Relaxed surfaces of SbY4Te4 (I4/m)

Miller indices refer to the conventional cell with roughly a = 9.8 Å, c = 6.2 Å. A slab's termination, or an adsorbate's site, needn't be the most stable one. Unless it was free, the lattice is the bulk crystal's, which may come from another functional.

A (001) slab (4 Sb, 16 Te and 16 Y atoms), relaxed in r2SCAN:
36
Lattice="9.712 0 0 0 9.712 0 0 0 24.6128" pbc="T T F"
Sb 0 0 7.267
Te 3.905 1.871 7.549
Te 7.841 3.905 7.549
Te 1.871 5.807 7.549
Te 5.807 7.841 7.549
Y 6.893 0.974 7.844
Y 0.974 2.819 7.844
Y 8.738 6.893 7.844
Y 2.819 8.738 7.844
Y 3.929 2.036 10.685
Y 7.676 3.929 10.685
Sb 4.856 4.856 10.658
Y 2.036 5.783 10.685
Y 5.783 7.676 10.685
Te 6.843 0.931 10.815
Te 0.931 2.869 10.815
Te 8.781 6.843 10.815
Te 2.869 8.781 10.815
Te 3.925 1.987 13.798
Te 7.725 3.925 13.798
Te 1.987 5.787 13.798
Te 5.787 7.725 13.798
Y 6.892 0.927 13.928
Y 0.927 2.82 13.928
Y 8.785 6.892 13.928
Y 2.82 8.785 13.928
Sb 0 0 13.955
Y 3.882 2.037 16.768
Y 7.675 3.882 16.768
Y 2.037 5.83 16.768
Y 5.83 7.675 16.768
Te 6.727 0.951 17.063
Te 0.951 2.985 17.063
Te 8.761 6.727 17.063
Te 2.985 8.761 17.063
Sb 4.856 4.856 17.346

A (310) slab (4 Sb, 16 Te and 16 Y atoms), relaxed in r2SCAN:
36
Lattice="6.2085 0 0 3.1043 15.3561 0 0 0 24.7112" pbc="T T F"
Te 3.104 12.332 7.226
Te 3.104 6.334 7.642
Te 6.209 9.208 7.587
Sb 6.209 3.047 7.655
Te 6.209 15.316 7.688
Y 6.209 0.119 7.904
Y 6.209 5.945 7.864
Y 3.104 9.358 7.981
Y 6.209 12.317 8.004
Y 6.209 3.065 10.641
Te 3.104 3.055 10.786
Y 3.104 6.142 10.829
Y 6.209 9.314 10.779
Y 6.209 15.289 10.822
Te 6.209 6.178 10.859
Te 3.104 9.275 10.894
Sb 6.209 12.287 10.891
Te 3.104 15.315 10.895
Te 6.209 3.113 13.816
Sb 3.104 6.141 13.82
Te 6.209 9.152 13.817
Te 3.104 0.016 13.926
Y 3.104 3.138 13.889
Y 3.104 9.114 13.932
Te 3.104 12.25 13.852
Y 6.209 12.285 13.883
Y 6.209 0.006 14.07
Y 3.104 6.11 16.707
Y 6.209 9.07 16.73
Y 6.209 2.952 16.807
Y 3.104 12.482 16.847
Te 3.104 3.111 17.023
Sb 6.209 0.024 17.056
Te 3.104 9.22 17.124
Te 6.209 12.093 17.069
Te 6.209 6.095 17.485

A (101) slab (3 Sb, 12 Te and 12 Y atoms), relaxed in r2SCAN:
27
Lattice="7.5365 0 0 1.2786 7.4272 0 0 0 29.9817" pbc="T T F"
Te 7.482 4.049 7.615
Te 3.771 1.94 8.628
Y 6.479 6.668 8.573
Y 2.323 4.623 9.381
Sb 0.178 0.073 9.613
Y 6.334 2.717 10.152
Te 4.97 5.466 10.826
Y 2.499 0.869 11.301
Te 1.217 3.63 11.936
Te 5.049 1.67 12.844
Y 3.813 4.442 13.532
Te 2.467 7.216 13.892
Y 7.459 2.579 14.547
Sb 6.258 5.273 14.991
Y 3.778 0.538 15.435
Te 2.512 3.329 16.09
Y 1.166 6.103 16.45
Te 6.188 1.448 17.137
Te 3.762 6.915 18.046
Y 1.201 2.249 18.681
Te 7.545 5.079 19.156
Y 4.903 0.401 19.829
Sb 3.523 3.045 20.369
Y 2.657 5.922 20.601
Te 7.466 1.178 21.354
Y 6.037 3.877 21.408
Te 5.034 6.497 22.367

A (100) slab (3 Sb, 12 Te and 12 Y atoms), relaxed in r2SCAN:
27
Lattice="6.2085 0 0 0 9.712 0 0 0 29.0838" pbc="T T F"
Te 3.104 0.877 7.604
Y 0 0.807 8.05
Te 0 7.696 8.73
Y 3.104 7.731 8.96
Sb 3.104 4.9 9.597
Y 3.104 2.112 10.532
Te 0 2 10.692
Y 0 8.754 11.744
Te 3.104 8.834 11.742
Y 3.104 5.781 12.472
Te 0 5.786 12.567
Y 0 2.835 13.629
Te 3.104 2.913 13.589
Sb 0 0 14.542
Te 3.104 6.799 15.495
Y 0 6.877 15.455
Te 0 3.926 16.517
Y 3.104 3.931 16.612
Te 3.104 0.878 17.341
Y 0 0.958 17.34
Te 0 7.712 18.391
Y 3.104 7.6 18.551
Sb 3.104 4.812 19.487
Y 3.104 1.981 20.124
Te 0 2.016 20.353
Y 0 8.905 21.034
Te 3.104 8.835 21.48

A (213) slab (6 Sb, 24 Te and 24 Y atoms), relaxed in r2SCAN:
54
Lattice="7.5365 0 0 1.2786 20.7956 0 0 0 27.6544" pbc="T T F"
Te 4.247 1.623 7.629
Te 7.659 16.908 7.915
Y 6.702 19.702 8.209
Sb 1.816 20.714 8.732
Y 6.588 2.356 9.31
Te 3.887 15.143 9.404
Y 2.509 17.882 9.499
Te 6.186 9.745 9.817
Y 5.218 12.517 10.138
Te 1.364 4.048 10.194
Y 2.721 1.26 10.299
Y 6.453 16.308 10.665
Te 5.128 19.149 10.682
Sb 7.758 13.598 10.872
Te 2.393 8.006 11.337
Y 1.008 10.756 11.416
Te 5.033 2.464 11.849
Y 3.629 5.266 11.889
Y 2.568 14.808 12.23
Te 1.307 17.656 12.201
Y 4.962 9.104 12.572
Te 3.665 11.945 12.601
Sb 6.204 6.402 12.809
Y 7.541 3.748 13.034
Te 1.237 0.818 13.063
Te 5.162 15.993 13.526
Y 3.911 18.85 13.547
Y 1.068 7.595 14.107
Te 7.354 10.452 14.129
Y 3.696 1.901 14.62
Te 2.463 4.832 14.591
Sb 6.312 20.043 14.845
Te 1.314 14.5 15.053
Y 7.554 17.341 15.082
Y 2.411 11.637 15.424
Te 3.673 8.789 15.453
Y 0.072 0.383 15.766
Te 6.204 3.186 15.805
Y 3.972 15.689 16.238
Te 2.586 18.439 16.318
Sb 4.758 12.847 16.783
Te 7.387 7.296 16.972
Y 6.062 10.137 16.989
Y 0.98 4.389 17.356
Te 2.336 1.601 17.461
Y 7.297 13.928 17.516
Te 6.33 16.699 17.837
Y 2.47 8.563 18.155
Y 4.649 3.293 18.344
Te 1.092 11.302 18.251
Sb 3.163 5.731 18.922
Y 5.813 6.743 19.446
Te 4.857 9.537 19.739
Te 6.99 4.026 20.026

A (112) slab (4 Sb, 16 Te and 16 Y atoms), relaxed in r2SCAN:
36
Lattice="7.5365 0 0 0 13.7349 0 0 0 27.208" pbc="T T F"
Te 4.211 1.429 7.638
Y 5.36 12.553 8.609
Te 6.288 9.74 8.681
Sb 0.486 13.619 8.973
Y 6.568 2.397 9.177
Te 1.368 4.17 9.83
Y 1.137 10.911 10.123
Y 2.689 1.424 10.339
Te 2.49 8.206 10.417
Te 3.765 12.319 11.12
Y 3.671 5.558 11.352
Y 5.055 9.48 11.487
Te 5.042 2.775 11.703
Sb 6.253 6.831 12.087
Y 0.022 4.227 12.691
Te 7.476 11.027 12.837
Te 1.212 1.35 13.129
Y 1.13 8.175 13.206
Y 2.57 12.427 14.002
Te 2.489 5.518 14.079
Te 3.761 9.575 14.371
Y 3.678 2.641 14.517
Sb 4.984 0.036 15.121
Te 6.195 4.092 15.505
Y 6.182 11.122 15.72
Y 0.03 1.309 15.856
Te 7.472 8.283 16.088
Te 1.211 12.396 16.791
Y 1.012 5.444 16.869
Y 2.563 9.691 17.085
Te 2.332 2.697 17.378
Y 4.669 4.471 18.031
Sb 3.214 6.983 18.235
Te 4.949 10.863 18.527
Y 5.877 8.05 18.599
Te 7.026 5.438 19.57
